Relaxed crystal structures

HgMoO4 (C2/c), relaxed in r2SCANh:
{"group": "C2/c", "cell": {"a": 11.252, "b": 6.125, "c": 5.126, "beta": 111.51}, "sites": [["Hg", "4c", 0.25, 0.25, 0], ["Mo", "4e", 0, 0.1902, 0.25], ["O", "8f", 0.0984, 0.0901, 0.0342], ["O", "8f", 0.1125, 0.3618, 0.4697]]}

HgWO4 (Pnc2), relaxed in r2SCANh:
{"group": "Pnc2", "cell": {"a": 5.636, "b": 4.881, "c": 5.602}, "sites": [["W", "2a", 0, 0, 0.178], ["Hg", "2b", 0.5, 0, 0.6424], ["O", "4c", 0.1137, 0.2497, 0.389], ["O", "4c", 0.2896, 0.6697, 0.6351]]}

GaTaO4 (Pnc2), relaxed in r2SCANh:
{"group": "Pnc2", "cell": {"a": 4.922, "b": 4.626, "c": 5.56}, "sites": [["Ta", "2a", 0, 0, 0.178], ["Ga", "2b", 0.5, 0, 0.8232], ["O", "4c", 0.1711, 0.2754, 0.3795], ["O", "4c", 0.3224, 0.7294, 0.6029]]}

GaTaO4 (P2/c), relaxed in r2SCANh:
{"group": "P2/c", "cell": {"a": 4.585, "b": 5.558, "c": 4.953, "beta": 89.48}, "sites": [["Ga", "2f", 0.5, 0.6618, 0.25], ["Ta", "2e", 0, 0.18, 0.25], ["O", "4g", 0.2281, 0.1139, 0.9193], ["O", "4g", 0.2712, 0.3862, 0.4206]]}

GaTaO4 (C2/m), relaxed in r2SCANh:
{"group": "C2/m", "cell": {"a": 12.455, "b": 3.794, "c": 6.58, "beta": 107.88}, "sites": [["Ga", "4i", 0.1964, 0, 0.3129], ["Ta", "4i", 0.1046, 0, 0.7284], ["O", "4i", 0.1383, 0, 0.0153], ["O", "4i", 0.2583, 0, 0.6458], ["O", "4i", 0.0549, 0, 0.3679], ["O", "4i", 0.3631, 0, 0.2991]]}
